Relaxed crystal structures

MoAgSi2 (P4/nmm), relaxed in r2SCAN:
{"group": "P4/nmm", "origin": 2, "cell": {"a": 3.18, "c": 11.692}, "sites": [["Mo", "2c", 0.25, 0.25, 0.1657], ["Ag", "2c", 0.25, 0.25, 0.4225], ["Si", "2c", 0.25, 0.25, 0.7245], ["Si", "2c", 0.25, 0.25, 0.9445]]}

MoAgSi2 (P21), relaxed in r2SCAN:
{"group": "P2_1", "cell": {"a": 4.898, "b": 4.917, "c": 4.986, "beta": 91.69}, "sites": [["Mo", "2a", 0.1385, 0.14, 0.8826], ["Ag", "2a", 0.3733, 0.8576, 0.4072], ["Si", "2a", 0.8821, 0.8212, 0.5957], ["Si", "2a", 0.6493, 0.1549, 0.0609]]}

MoAgSi2 (P4mm), relaxed in r2SCAN:
{"group": "P4mm", "cell": {"a": 3.225, "c": 11.28}, "sites": [["Mo", "1a", 0, 0, 0], ["Si", "1b", 0.5, 0.5, 0.1], ["Si", "1a", 0, 0, 0.2204], ["Mo", "1b", 0.5, 0.5, 0.343], ["Si", "1a", 0, 0, 0.4475], ["Si", "1b", 0.5, 0.5, 0.5688], ["Ag", "1a", 0, 0, 0.6885], ["Ag", "1b", 0.5, 0.5, 0.8369]]}

MoAgSi2 (C2/m), relaxed in r2SCAN:
{"group": "C2/m", "cell": {"a": 8.513, "b": 3.19, "c": 17.704, "beta": 101.38}, "sites": [["Mo", "4i", 0.9634, 0, 0.0847], ["Mo", "4i", 0.8926, 0, 0.2525], ["Si", "4i", 0.2747, 0, 0.1427], ["Si", "4i", 0.6534, 0, 0.0282], ["Si", "4i", 0.2065, 0, 0.307], ["Si", "4i", 0.5822, 0, 0.1995], ["Ag", "4i", 0.5332, 0, 0.3901], ["Ag", "4i", 0.8449, 0, 0.4636]]}

MoAgSi2 (C2/m), relaxed in r2SCAN:
{"group": "C2/m", "cell": {"a": 7.883, "b": 4.466, "c": 14.321, "beta": 105.16}, "sites": [["Mo", "4i", 0.1365, 0, 0.2594], ["Mo", "4i", 0.2884, 0, 0.581], ["Ag", "4i", 0.1772, 0, 0.0265], ["Ag", "4i", 0.4495, 0, 0.8999], ["Si", "4i", 0.0468, 0, 0.4174], ["Si", "4i", 0.1964, 0, 0.7437], ["Si", "4i", 0.3746, 0, 0.4174], ["Si", "4i", 0.4639, 0, 0.2568]]}

MoAgSi2 (Pmmn), relaxed in r2SCAN:
{"group": "Pmmn", "origin": 2, "cell": {"a": 3.193, "b": 3.213, "c": 11.966}, "sites": [["Mo", "2a", 0.25, 0.25, 0.1611], ["Ag", "2b", 0.75, 0.25, 0.4262], ["Si", "2a", 0.25, 0.25, 0.7366], ["Si", "2a", 0.25, 0.25, 0.947]]}

MoAgSi2 (P21/m), relaxed in r2SCAN:
{"group": "P2_1/m", "cell": {"a": 3.181, "b": 3.188, "c": 11.747, "beta": 93.33}, "sites": [["Mo", "2e", 0.2856, 0.25, 0.1651], ["Ag", "2e", 0.2256, 0.25, 0.4225], ["Si", "2e", 0.8039, 0.75, 0.273], ["Si", "2e", 0.7604, 0.75, 0.0549]]}

MoAgSi2 (P4/nmm), relaxed in r2SCAN:
{"group": "P4/nmm", "origin": 2, "cell": {"a": 3.197, "c": 112.899}, "sites": [["Mo", "2c", 0.25, 0.25, 0.0173], ["Mo", "2c", 0.75, 0.75, 0.052], ["Mo", "2c", 0.25, 0.25, 0.0866], ["Mo", "2c", 0.75, 0.75, 0.1212], ["Mo", "2c", 0.25, 0.25, 0.1559], ["Mo", "2c", 0.75, 0.75, 0.1905], ["Mo", "2c", 0.25, 0.25, 0.2252], ["Mo", "2c", 0.75, 0.75, 0.2598], ["Mo", "2c", 0.25, 0.25, 0.2945], ["Mo", "2c", 0.75, 0.75, 0.329], ["Si", "2c", 0.75, 0.75, 0.0059], ["Si", "2c", 0.75, 0.75, 0.0287], ["Si", "2c", 0.25, 0.25, 0.0406], ["Si", "2c", 0.25, 0.25, 0.0634], ["Si", "2c", 0.75, 0.75, 0.0752], ["Si", "2c", 0.75, 0.75, 0.098], ["Si", "2c", 0.25, 0.25, 0.1098], ["Si", "2c", 0.25, 0.25, 0.1326], ["Si", "2c", 0.75, 0.75, 0.1445], ["Si", "2c", 0.75, 0.75, 0.1673], ["Si", "2c", 0.25, 0.25, 0.1791], ["Si", "2c", 0.25, 0.25, 0.2019], ["Si", "2c", 0.75, 0.75, 0.2138], ["Si", "2c", 0.75, 0.75, 0.2366], ["Si", "2c", 0.25, 0.25, 0.2485], ["Si", "2c", 0.25, 0.25, 0.2713], ["Si", "2c", 0.75, 0.75, 0.2832], ["Si", "2c", 0.75, 0.75, 0.3061], ["Si", "2c", 0.25, 0.25, 0.3178], ["Si", "2c", 0.25, 0.25, 0.3405], ["Ag", "2c", 0.75, 0.75, 0.3556], ["Ag", "2c", 0.25, 0.25, 0.3713], ["Ag", "2c", 0.75, 0.75, 0.3864], ["Ag", "2c", 0.25, 0.25, 0.4015], ["Ag", "2c", 0.75, 0.75, 0.4167], ["Ag", "2c", 0.25, 0.25, 0.4318], ["Ag", "2c", 0.75, 0.75, 0.447], ["Ag", "2c", 0.25, 0.25, 0.4622], ["Ag", "2c", 0.75, 0.75, 0.4773], ["Ag", "2c", 0.25, 0.25, 0.4924]]}

MoAgSi2 (P4/nmm), no spin, relaxed in r2SCAN:
{"group": "P4/nmm", "origin": 2, "cell": {"a": 3.191, "c": 22.915}, "sites": [["Mo", "2c", 0.25, 0.25, 0.0855], ["Mo", "2c", 0.75, 0.75, 0.2557], ["Si", "2c", 0.75, 0.75, 0.0293], ["Si", "2c", 0.75, 0.75, 0.1426], ["Si", "2c", 0.25, 0.25, 0.1999], ["Si", "2c", 0.25, 0.25, 0.3116], ["Ag", "2c", 0.75, 0.75, 0.3866], ["Ag", "2c", 0.25, 0.25, 0.4632]]}

MoAgSi2 (P4/nmm), relaxed in r2SCAN:
{"group": "P4/nmm", "origin": 2, "cell": {"a": 3.194, "c": 68.008}, "sites": [["Mo", "2c", 0.25, 0.25, 0.0288], ["Mo", "2c", 0.25, 0.25, 0.1438], ["Mo", "2c", 0.25, 0.25, 0.2589], ["Mo", "2c", 0.25, 0.25, 0.6837], ["Mo", "2c", 0.25, 0.25, 0.7986], ["Mo", "2c", 0.25, 0.25, 0.9137], ["Ag", "2c", 0.25, 0.25, 0.3864], ["Ag", "2c", 0.25, 0.25, 0.4368], ["Ag", "2c", 0.25, 0.25, 0.4874], ["Ag", "2c", 0.25, 0.25, 0.5379], ["Ag", "2c", 0.25, 0.25, 0.5885], ["Ag", "2c", 0.25, 0.25, 0.6395], ["Si", "2c", 0.25, 0.25, 0.0674], ["Si", "2c", 0.25, 0.25, 0.1053], ["Si", "2c", 0.25, 0.25, 0.1825], ["Si", "2c", 0.25, 0.25, 0.2205], ["Si", "2c", 0.25, 0.25, 0.2977], ["Si", "2c", 0.25, 0.25, 0.3353], ["Si", "2c", 0.25, 0.25, 0.7217], ["Si", "2c", 0.25, 0.25, 0.7598], ["Si", "2c", 0.25, 0.25, 0.8371], ["Si", "2c", 0.25, 0.25, 0.8751], ["Si", "2c", 0.25, 0.25, 0.9523], ["Si", "2c", 0.25, 0.25, 0.9902]]}
